Relaxed point defects in MgZn3S4 (P-43m)

Each is one defect in a periodic cell, named by the atoms that it adds and removes. Nearby atoms may have rearranged, and its site needn't be the most stable one. Unless it was free, the lattice is the bulk crystal's, which may come from another functional.

Mg in place of one S atom (Mg9S31Zn24, charge +1, atomic moments summing to 0.5 μB), relaxed in r2SCAN+rVV10:
64
Lattice="10.8781 0 0 0 10.8781 0 0 0 10.8781" pbc="T T T"
Mg 10.837 5.438 0.009
Zn 8.214 8.201 -0.001
Mg 0.27 0.292 0.366
S 9.33 4.12 1.337
S 4.129 9.337 1.324
S 6.827 1.364 1.369
S 3.962 3.967 1.385
S 1.365 6.83 1.375
S 6.845 6.839 1.365
S 9.545 9.554 1.383
Mg 2.236 2.317 2.333
Zn 10.507 2.476 2.391
Zn 2.653 10.609 2.479
Zn 5.513 2.655 2.734
Zn 8.097 5.466 2.747
Zn 5.474 8.092 2.736
Zn 10.826 8.143 2.707
Zn 8.122 10.81 2.718
Zn 2.651 5.517 2.755
S 3.964 1.361 3.98
S 1.362 3.977 3.99
S 4.035 6.812 4.05
S 1.381 9.448 4.021
S 9.389 1.362 4.06
S 6.788 4.042 4.055
S 9.462 6.82 4.052
S 6.801 9.455 4.062
Zn 8.124 2.719 5.448
Mg 10.854 5.414 5.431
Zn 2.698 8.135 5.437
Mg 5.409 10.857 5.442
Mg 10.864 10.871 5.394
Zn 2.699 2.721 5.497
Mg 5.423 5.441 5.459
Zn 8.164 8.159 5.464
S 6.85 1.346 6.829
S 1.366 1.371 6.82
S 4.032 4.033 6.835
S 9.462 4.029 6.833
S 1.344 6.85 6.832
S 6.827 6.826 6.834
S 4.019 9.456 6.828
S 9.502 9.494 6.828
Zn 5.482 2.702 8.089
Zn 10.814 2.658 8.138
Zn 2.694 5.465 8.101
Zn 2.652 10.806 8.134
Zn 8.157 5.449 8.161
Zn 5.446 8.151 8.158
Zn 10.877 8.22 8.21
Zn 8.226 10.873 8.202
S 4.099 1.308 9.387
S 1.337 4.061 9.431
S 6.789 4.041 9.458
S 4.022 6.803 9.456
S 9.488 6.841 9.478
S 6.855 9.473 9.469
S 9.564 1.354 9.585
S 1.337 9.582 9.595
Zn 2.933 2.871 10.458
Zn 8.123 2.704 10.809
Zn 2.686 8.138 10.814
Mg 5.44 5.458 10.865
Mg 5.455 10.83 10.869
